Relaxed structures: In0.75Ga0.25As/AlAs on In0.3125Ga0.6875As(001)

Each layer is strained to the substrate's lattice, and an alloy is one quasirandom cell.

Bulk In0.75Ga0.25As, strained in its (001) plane (16 As, 4 Ga and 12 In atoms), relaxed in r2SCAN+rVV10:
32
Lattice="8.184 0 0 0 8.184 0 0 0 12.3538" pbc="T T T"
In 4.107 0.021 0.748
In 8.167 0.027 0.738
Ga 4.112 4.069 0.746
In 8.171 4.069 0.736
As 2.156 4.076 2.221
As 6.034 4.09 2.246
As 2.054 0.007 2.32
As 6.131 0 2.345
In 2.112 2.068 3.885
In 6.075 2.07 3.889
In 2.115 6.111 3.888
In 6.081 6.112 3.891
As 0.001 2.057 5.375
As 8.18 6.127 5.4
As 4.094 2.048 5.588
As 4.112 6.136 5.612
Ga 4.109 0.017 6.991
In 8.159 0.017 6.976
Ga 4.112 4.075 6.987
In 8.16 4.077 6.975
As 2.138 4.093 8.405
As 2.145 8.183 8.429
As 6.03 0.095 8.523
As 6.042 4.002 8.498
In 2.091 2.062 10.01
Ga 6.075 2.066 10.009
In 2.105 6.122 10.011
In 6.085 6.125 10.013
As 8.081 2.047 11.43
As 0.005 6.142 11.527
As 4.18 2.139 11.577
As 4.094 6.042 11.674

A superlattice of the two layers (24 Al, 48 As, 5 Ga and 19 In atoms), relaxed in r2SCAN:
96
Lattice="8.184 0 0 0 8.184 0 0 0 35.161" pbc="T T T"
In 0.008 4.098 0.821
Ga 4.089 4.097 0.758
In 0.008 8.181 0.812
In 4.087 8.18 0.759
As 2.174 4.108 2.284
As 6.015 4.098 2.263
As 2.074 8.169 2.381
As 6.113 8.181 2.358
In 2.119 2.07 3.911
In 6.067 2.071 3.901
In 6.072 6.115 3.915
In 2.123 6.114 3.966
As 8.181 2.061 5.39
As 8.165 6.129 5.436
As 4.098 2.05 5.615
As 4.126 6.138 5.661
Ga 4.11 0.023 7.022
In 8.154 0.025 7
Ga 4.111 4.072 7.019
In 8.155 4.074 7.004
As 2.138 4.091 8.432
As 2.144 0.001 8.453
As 6.037 4.001 8.529
As 6.027 0.097 8.55
In 2.097 2.06 10.037
Ga 6.069 2.066 10.031
In 2.114 6.123 10.036
In 6.078 6.128 10.038
As 8.078 2.047 11.433
As 0.004 6.143 11.535
As 4.183 2.135 11.612
As 4.096 6.044 11.715
In 8.159 0.031 13.088
Ga 4.116 4.065 13.139
In 8.165 4.066 13.083
In 4.112 0.024 13.152
As 2.13 4.059 14.578
As 6.057 4.083 14.623
As 2.025 0.021 14.683
As 6.156 0.003 14.731
In 2.058 6.105 16.211
In 2.059 2.07 16.262
In 6.128 2.073 16.277
In 6.127 6.106 16.264
As 0.015 6.115 17.846
As 4.088 2.05 17.892
As 0.006 2.065 17.869
As 4.077 6.13 17.868
Al 0.006 4.095 19.237
Al 4.088 4.095 19.241
Al 0.005 8.177 19.198
Al 4.088 8.177 19.228
As 2.046 4.093 20.622
As 6.14 4.095 20.612
As 2.039 8.18 20.604
As 6.146 8.178 20.594
Al 2.045 2.041 21.99
Al 6.141 2.041 21.982
Al 2.045 6.14 21.994
Al 6.141 6.14 21.99
As 4.095 2.043 23.366
As 8.183 2.044 23.369
As 0 6.138 23.373
As 4.094 6.139 23.37
Al 4.094 0 24.749
Al 4.094 4.091 24.75
Al 0 0 24.75
Al 0 4.09 24.75
As 2.047 0 26.127
As 6.139 0 26.128
As 2.046 4.091 26.132
As 6.141 4.091 26.133
Al 2.045 2.042 27.511
Al 6.141 2.042 27.511
Al 2.045 6.142 27.511
Al 6.141 6.142 27.511
As 0.001 2.036 28.896
As 4.093 2.043 28.885
As 0.001 6.149 28.897
As 4.093 6.142 28.886
Al 0.001 0.001 30.301
Al 4.094 0.001 30.27
Al 0.001 4.092 30.257
Al 4.094 4.092 30.257
As 2.046 4.091 31.629
As 6.14 4.09 31.633
As 2.065 0.001 31.672
As 6.121 0.002 31.676
Al 2.058 2.067 33.034
Al 6.129 2.066 33.041
Al 2.059 6.118 33.029
Al 6.128 6.118 33.034
As 0.005 2.05 34.371
As 4.09 2.141 34.427
As 4.091 6.043 34.418
As 0.003 6.136 34.362
